Relaxed surfaces of IrZn3 (Pm-3m)

Miller indices refer to the conventional cell with roughly a = 3.8 Å. A slab's termination, or an adsorbate's site, needn't be the most stable one. Unless it was free, the lattice is the bulk crystal's, which may come from another functional.

A (111) slab (7 Ir and 21 Zn atoms), relaxed in r2SCAN:
28
Lattice="5.3574 0 0 2.6787 4.6396 0 0 0 27.4428" pbc="T T F"
Zn 2.679 0.003 7.042
Zn 1.342 2.318 7.042
Zn 4.015 2.318 7.042
Ir 0 0 7.35
Ir 5.357 3.093 9.326
Zn 1.361 0.786 9.371
Zn 3.996 0.786 9.371
Zn 2.679 3.068 9.371
Zn 5.357 1.554 11.53
Zn 4.024 3.863 11.53
Zn 6.69 3.863 11.53
Ir 2.679 1.547 11.555
Ir 0 0 13.721
Zn 2.679 0 13.721
Zn 1.339 2.32 13.721
Zn 4.018 2.32 13.721
Zn 1.346 0.777 15.913
Zn 4.012 0.777 15.913
Zn 2.679 3.086 15.913
Ir 5.357 3.093 15.887
Ir 2.679 1.547 18.116
Zn 5.357 1.572 18.072
Zn 4.04 3.854 18.072
Zn 6.675 3.854 18.072
Ir 0 0 20.093
Zn 4.021 2.321 20.401
Zn 6.694 2.321 20.401
Zn 5.357 4.637 20.401

A (221) slab (9 Ir and 27 Zn atoms), relaxed in r2SCAN:
36
Lattice="5.3574 0 0 2.6787 8.0361 0 0 0 25.6847" pbc="T T F"
Zn 2.604 1.161 7.283
Zn 2.606 6.988 7.699
Ir 5.285 6.876 8.029
Zn 3.919 4.759 8.268
Zn 6.651 4.759 8.266
Zn 5.284 2.661 8.953
Ir 2.605 2.742 9.17
Zn 1.252 0.435 9.589
Zn 3.956 0.436 9.59
Zn 5.282 6.203 10.401
Ir 2.603 6.291 10.358
Zn 3.938 4.049 10.975
Zn 6.628 4.049 10.975
Ir 5.284 1.802 11.468
Zn 2.605 1.758 11.627
Zn 3.942 7.622 12.218
Zn 6.624 7.622 12.218
Zn 2.604 5.357 12.842
Ir 5.282 5.357 12.842
Zn 1.266 3.093 13.467
Zn 3.942 3.093 13.467
Zn 5.283 0.921 14.058
Ir 2.605 0.877 14.217
Zn 3.938 6.665 14.71
Zn 6.628 6.666 14.71
Ir 2.603 4.424 15.327
Zn 5.282 4.512 15.284
Zn 1.278 2.243 16.095
Zn 3.931 2.243 16.096
Ir 7.962 7.972 16.515
Zn 2.605 0.018 16.732
Zn 3.919 5.955 17.416
Zn 6.651 5.955 17.419
Ir 5.285 3.839 17.656
Zn 2.606 3.726 17.986
Zn 5.283 1.518 18.402

A (110) slab (6 Ir and 18 Zn atoms), relaxed in r2SCAN:
24
Lattice="3.7882 0 0 0 5.3574 0 0 0 30.3921" pbc="T T F"
Zn 1.894 2.567 7.187
Zn 0 5.247 8.362
Ir 0 2.568 8.698
Zn 1.894 1.212 9.82
Zn 1.894 3.923 9.819
Ir 0 5.246 11.075
Zn 0 2.567 11.285
Zn 1.894 1.214 12.522
Zn 1.894 3.92 12.522
Zn 0 5.245 13.8
Ir 0 2.566 13.905
Zn 1.894 1.227 15.196
Zn 1.894 3.906 15.196
Ir 0 5.245 16.487
Zn 0 2.567 16.592
Zn 1.894 1.241 17.87
Zn 1.894 3.892 17.87
Zn 0 5.246 19.107
Ir 0 2.567 19.317
Zn 1.894 1.244 20.573
Zn 1.894 3.891 20.572
Ir 0 5.246 21.694
Zn 0 2.568 22.03
Zn 1.894 5.246 23.205

A (211) slab (14 Ir and 42 Zn atoms), relaxed in r2SCAN:
56
Lattice="5.3574 0 0 0 13.1228 0 0 0 25.1458" pbc="T T F"
Zn 1.349 0.726 7.585
Zn 4.008 0.726 7.585
Zn 2.679 2.843 7.652
Zn 2.679 8.777 7.854
Ir 0 8.979 8.165
Ir 0 2.711 8.286
Zn 1.366 4.821 8.456
Zn 3.992 4.821 8.456
Zn 1.318 11.051 8.489
Zn 4.04 11.051 8.489
Zn 0 6.732 9.274
Ir 2.679 6.791 9.442
Ir 2.679 12.923 9.587
Zn 0 13.054 9.632
Zn 1.398 2.145 10.282
Zn 3.959 2.145 10.282
Zn 1.335 8.91 10.288
Zn 4.023 8.91 10.288
Zn 2.679 4.41 10.846
Ir 0 4.342 10.88
Zn 2.679 10.953 11.157
Ir 0 10.995 11.29
Zn 1.335 6.559 11.638
Zn 4.022 6.559 11.638
Zn 1.344 0.019 11.937
Zn 4.013 0.019 11.937
Zn 0 2.187 12.573
Ir 2.679 2.187 12.573
Zn 0 8.749 12.573
Ir 2.679 8.749 12.573
Zn 1.344 4.355 13.208
Zn 4.013 4.355 13.208
Zn 1.335 10.938 13.508
Zn 4.022 10.938 13.508
Ir 0 6.502 13.855
Zn 2.679 6.544 13.989
Ir 0 0.032 14.265
Zn 2.679 13.087 14.3
Zn 1.398 2.23 14.864
Zn 3.959 2.23 14.864
Zn 1.335 8.587 14.858
Zn 4.023 8.587 14.858
Zn 0 4.443 15.513
Ir 2.679 4.574 15.559
Ir 2.679 10.707 15.703
Zn 0 10.765 15.872
Zn 1.318 6.446 16.656
Zn 4.04 6.446 16.656
Zn 1.366 12.676 16.69
Zn 3.992 12.676 16.69
Ir 0 1.663 16.86
Ir 0 8.519 16.981
Zn 2.679 8.72 17.291
Zn 2.679 1.531 17.493
Zn 1.349 3.648 17.561
Zn 4.008 3.648 17.561
